Relaxed structures: LaSeO3F

Films of LaSeO3F with (001) faces were cut to different thicknesses. Each has the bulk's composition, and bare surfaces. Indices refer to the conventional cell of the ordered crystal (P21/m). The in-plane lattice was held at the bulk's, and all atoms relaxed.

LaSeO3F (P21/m), relaxed in PBEsol:
{"group": "P2_1/m", "cell": {"a": 4.655, "b": 7.374, "c": 6.766, "beta": 99.07}, "sites": [["F", "2e", 0.4465, 0.25, 0.8358], ["La", "2e", 0.0506, 0.75, 0.1446], ["O", "2e", 0.0818, 0.75, 0.5019], ["O", "4f", 0.0788, 0.0778, 0.1842], ["Se", "2e", 0.1823, 0.25, 0.3546]]}

LaSeO3F (P21/m), relaxed in r2SCAN:
{"group": "P2_1/m", "cell": {"a": 4.693, "b": 7.404, "c": 6.799, "beta": 98.28}, "sites": [["F", "2e", 0.4481, 0.25, 0.8404], ["La", "2e", 0.0508, 0.75, 0.1459], ["O", "2e", 0.0688, 0.75, 0.5018], ["O", "4f", 0.0814, 0.0791, 0.1849], ["Se", "2e", 0.1873, 0.25, 0.3508]]}

LaSeO3F (P21/m), relaxed in r2SCAN+D3(BJ)-ATM:
{"group": "P2_1/m", "cell": {"a": 4.683, "b": 7.381, "c": 6.748, "beta": 100.88}, "sites": [["F", "2e", 0.4451, 0.25, 0.8425], ["La", "2e", 0.0536, 0.75, 0.1463], ["O", "2e", 0.0789, 0.75, 0.507], ["O", "4f", 0.0904, 0.0786, 0.1891], ["Se", "2e", 0.1894, 0.25, 0.3609]]}

The (001) surface of LaSeO3F (P21/m), 6.7 Å film, relaxed in HSE06:
12
Lattice="4.6922 0 0 0 7.3962 0 0 0 17.7519" pbc="T T F"
O 3.495 0.497 6.648
O 3.495 3.201 6.648
F 1.057 5.547 6.729
Se 4.502 1.849 6.751
La 3.391 5.547 7.125
O 0.174 1.849 8.418
O 3.45 5.547 9.334
La 0.233 1.849 10.627
F 2.567 1.849 11.023
Se 3.814 5.547 11.001
O 0.129 4.195 11.104
O 0.129 6.899 11.104

The (001) surface of LaSeO3F (P21/m), 6.7 Å film, relaxed in PBEsol:
12
Lattice="4.6554 0 0 0 7.374 0 0 0 17.7519" pbc="T T F"
O 3.455 0.477 6.627
O 3.455 3.21 6.627
Se 4.476 1.843 6.747
F 1.038 5.53 6.718
La 3.357 5.53 7.113
O 0.166 1.843 8.438
O 3.43 5.53 9.314
La 0.239 1.843 10.639
F 2.557 1.843 11.034
Se 3.775 5.53 11.005
O 0.14 4.164 11.125
O 0.14 6.897 11.125

The (001) surface of LaSeO3F (P21/m), 6.7 Å film, relaxed in r2SCAN:
12
Lattice="4.6925 0 0 0 7.4038 0 0 0 17.7519" pbc="T T F"
O 3.417 0.496 6.673
Se 4.44 1.851 6.725
O 3.417 3.206 6.673
F 0.972 5.553 6.756
La 3.31 5.553 7.156
O 0.198 1.851 8.379
O 3.426 5.553 9.373
La 0.314 1.851 10.595
F 2.652 1.851 10.996
Se 3.876 5.553 11.027
O 0.207 4.197 11.079
O 0.207 6.908 11.079

The (001) surface of LaSeO3F (P21/m), 6.7 Å film, relaxed in r2SCAN+D3(BJ)-ATM:
12
Lattice="4.6854 0 0 0 7.3819 0 0 0 17.7519" pbc="T T F"
O 3.375 0.493 6.69
Se 4.403 1.845 6.714
O 3.375 3.198 6.69
F 0.93 5.536 6.781
La 3.264 5.536 7.183
O 0.214 1.845 8.353
O 3.405 5.536 9.399
La 0.355 1.845 10.569
F 2.688 1.845 10.971
Se 3.901 5.536 11.038
O 0.243 4.184 11.062
O 0.243 6.889 11.062

The (001) surface of LaSeO3F (P21/m), 13.4 Å film, relaxed in HSE06:
24
Lattice="4.6922 0 0 0 7.3962 0 0 0 24.4354" pbc="T T F"
F 1.42 5.547 6.088
O 3.861 0.502 6.523
O 3.861 3.197 6.523
La 3.751 5.547 6.523
Se 4.541 1.849 7.298
O 3.731 1.849 8.782
O 3.65 5.547 8.773
Se 2.633 5.547 10.113
La 3.557 1.849 11.091
O 3.255 4.291 11.055
O 3.255 6.803 11.055
F 1.215 1.849 11.201
F 1.34 5.547 13.234
La 3.691 5.547 13.345
O 3.993 0.593 13.38
O 3.993 3.105 13.38
Se 4.615 1.849 14.323
O 3.598 1.849 15.662
O 3.517 5.547 15.653
Se 2.707 5.547 17.137
La 3.496 1.849 17.913
O 3.387 4.2 17.913
O 3.387 6.895 17.913
F 1.135 1.849 18.348

The (001) surface of LaSeO3F (P21/m), 13.4 Å film, relaxed in PBEsol:
24
Lattice="4.6554 0 0 0 7.374 0 0 0 24.4354" pbc="T T F"
F 1.426 5.53 6.068
O 3.849 0.481 6.533
O 3.849 3.206 6.533
La 3.74 5.53 6.508
Se 4.531 1.843 7.329
O 3.695 1.843 8.819
O 3.656 5.53 8.755
Se 2.615 5.53 10.1
La 3.534 1.843 11.12
O 3.243 4.264 11.062
O 3.243 6.797 11.062
F 1.21 1.843 11.237
F 1.326 5.53 13.199
La 3.657 5.53 13.315
O 3.948 0.577 13.373
O 3.948 3.11 13.373
Se 4.576 1.843 14.335
O 3.496 5.53 15.616
O 3.535 1.843 15.68
Se 2.66 5.53 17.107
La 3.451 1.843 17.927
O 3.342 4.168 17.903
O 3.342 6.893 17.903
F 1.11 1.843 18.367

The (001) surface of LaSeO3F (P21/m), 13.4 Å film, relaxed in r2SCAN:
24
Lattice="4.6925 0 0 0 7.4038 0 0 0 24.4354" pbc="T T F"
F 1.425 5.553 6.08
O 3.88 0.5 6.517
O 3.88 3.202 6.517
La 3.757 5.553 6.508
Se 4.564 1.851 7.305
O 3.731 1.851 8.787
O 3.638 5.553 8.767
Se 2.609 5.553 10.109
La 3.554 1.851 11.103
O 3.24 4.29 11.056
O 3.24 6.815 11.056
F 1.212 1.851 11.222
F 1.343 5.553 13.214
La 3.694 5.553 13.332
O 4.008 0.589 13.38
O 4.008 3.113 13.38
Se 4.639 1.851 14.327
O 3.517 5.553 15.649
O 3.61 1.851 15.668
Se 2.684 5.553 17.13
La 3.491 1.851 17.928
O 3.368 4.202 17.919
O 3.368 6.904 17.919
F 1.131 1.851 18.356

The (001) surface of LaSeO3F (P21/m), 13.4 Å film, relaxed in r2SCAN+D3(BJ)-ATM:
24
Lattice="4.6854 0 0 0 7.3819 0 0 0 24.4354" pbc="T T F"
F 1.411 5.536 6.084
O 3.88 0.498 6.527
O 3.88 3.193 6.527
La 3.739 5.536 6.515
Se 4.565 1.845 7.318
O 3.727 1.845 8.795
O 3.602 5.536 8.773
Se 2.578 5.536 10.117
La 3.548 1.845 11.109
O 3.216 4.275 11.06
O 3.216 6.798 11.06
F 1.209 1.845 11.224
F 1.343 5.536 13.212
La 3.689 5.536 13.327
O 4.021 0.584 13.375
O 4.021 3.107 13.375
Se 4.659 1.845 14.319
O 3.51 5.536 15.64
O 3.635 1.845 15.662
Se 2.672 5.536 17.117
La 3.498 1.845 17.92
O 3.357 4.189 17.909
O 3.357 6.884 17.909
F 1.14 1.845 18.352

The (001) surface of LaSeO3F (P21/m), 20.1 Å film, relaxed in HSE06:
36
Lattice="4.6922 0 0 0 7.3962 0 0 0 31.1188" pbc="T T F"
F 1.428 5.547 6.012
La 3.763 5.547 6.448
O 3.842 0.5 6.498
O 3.842 3.198 6.498
Se 4.466 1.849 7.322
O 3.561 1.849 8.747
O 3.663 5.547 8.709
Se 2.553 5.547 9.968
O 3.107 4.294 10.959
O 3.107 6.8 10.959
F 1.033 1.849 11.135
La 3.377 1.849 11.075
F 1.147 5.547 13.202
La 3.503 5.547 13.207
O 3.691 0.59 13.359
O 3.691 3.108 13.359
Se 4.136 1.849 14.415
O 2.918 1.849 15.556
O 3.261 5.547 15.563
Se 2.044 5.547 16.704
O 2.488 4.288 17.76
O 2.488 6.806 17.76
F 0.34 1.849 17.917
La 2.676 1.849 17.912
F 0.454 5.547 19.984
La 2.802 5.547 20.044
O 3.073 0.596 20.16
O 3.073 3.102 20.16
Se 3.626 1.849 21.151
O 2.516 1.849 22.41
O 2.618 5.547 22.372
Se 1.714 5.547 23.797
O 2.337 4.198 24.621
O 2.337 6.897 24.621
La 2.417 1.849 24.67
F 0.059 1.849 25.107

The (001) surface of LaSeO3F (P21/m), 20.1 Å film, relaxed in PBEsol:
36
Lattice="4.6554 0 0 0 7.374 0 0 0 31.1188" pbc="T T F"
F 1.433 5.53 6.008
La 3.75 5.53 6.447
O 3.823 0.479 6.522
O 3.823 3.208 6.522
Se 4.443 1.843 7.369
O 3.686 5.53 8.708
O 3.504 1.843 8.793
Se 2.543 5.53 9.962
O 3.092 4.267 10.978
O 3.092 6.794 10.978
La 3.346 1.843 11.116
F 1.019 1.843 11.162
F 1.151 5.53 13.228
La 3.486 5.53 13.193
O 3.657 0.572 13.36
O 3.657 3.115 13.36
Se 4.097 1.843 14.44
O 3.284 5.53 15.547
O 2.847 1.843 15.572
Se 2.034 5.53 16.679
O 2.474 4.259 17.759
O 2.474 6.802 17.759
F 0.324 1.843 17.891
La 2.645 1.843 17.926
F 0.456 5.53 19.957
La 2.785 5.53 20.003
O 3.039 0.58 20.141
O 3.039 3.107 20.141
Se 3.588 1.843 21.157
O 2.626 5.53 22.325
O 2.444 1.843 22.411
Se 1.688 5.53 23.75
O 2.308 4.166 24.597
O 2.308 6.895 24.597
La 2.38 1.843 24.671
F 0.043 1.843 25.111

The (001) surface of LaSeO3F (P21/m), 20.1 Å film, relaxed in r2SCAN:
36
Lattice="4.6925 0 0 0 7.4038 0 0 0 31.1188" pbc="T T F"
F 1.44 5.553 6.006
La 3.775 5.553 6.436
O 3.863 0.498 6.497
O 3.863 3.204 6.497
Se 4.485 1.851 7.337
O 3.672 5.553 8.707
O 3.551 1.851 8.753
Se 2.542 5.553 9.961
O 3.098 4.293 10.96
O 3.098 6.812 10.96
F 1.029 1.851 11.148
La 3.374 1.851 11.091
F 1.166 5.553 13.211
La 3.521 5.553 13.2
O 3.711 0.585 13.364
O 3.711 3.117 13.364
Se 4.151 1.851 14.432
O 2.908 1.851 15.556
O 3.272 5.553 15.563
Se 2.028 5.553 16.687
O 2.469 4.287 17.755
O 2.469 6.819 17.755
F 0.321 1.851 17.908
La 2.659 1.851 17.919
F 0.458 5.553 19.971
La 2.806 5.553 20.028
O 3.081 0.591 20.158
O 3.081 3.111 20.158
Se 3.637 1.851 21.158
O 2.508 1.851 22.412
O 2.628 5.553 22.365
Se 1.694 5.553 23.782
O 2.317 4.2 24.622
O 2.317 6.906 24.622
La 2.404 1.851 24.683
F 0.048 1.851 25.113

The (001) surface of LaSeO3F (P21/m), 20.1 Å film, relaxed in r2SCAN+D3(BJ)-ATM:
36
Lattice="4.6854 0 0 0 7.3819 0 0 0 31.1188" pbc="T T F"
F 1.437 5.536 6.028
O 3.874 0.496 6.526
O 3.874 3.195 6.526
La 3.769 5.536 6.46
Se 4.492 1.845 7.374
O 3.643 5.536 8.73
O 3.544 1.845 8.779
Se 2.511 5.536 9.98
O 3.068 4.278 10.979
O 3.068 6.795 10.979
La 3.364 1.845 11.113
F 1.023 1.845 11.16
F 1.17 5.536 13.239
La 3.521 5.536 13.208
O 3.728 0.58 13.375
O 3.728 3.111 13.375
Se 4.161 1.845 14.446
O 2.901 1.845 15.551
O 3.269 5.536 15.567
Se 2.009 5.536 16.672
O 2.442 4.271 17.744
O 2.442 6.802 17.744
F 0.314 1.845 17.88
La 2.649 1.845 17.91
F 0.462 5.536 19.959
La 2.806 5.536 20.006
O 3.102 0.587 20.14
O 3.102 3.104 20.14
Se 3.659 1.845 21.139
O 2.626 5.536 22.34
O 2.527 1.845 22.388
Se 1.678 5.536 23.745
O 2.297 4.187 24.593
O 2.297 6.886 24.593
La 2.401 1.845 24.659
F 0.047 1.845 25.091
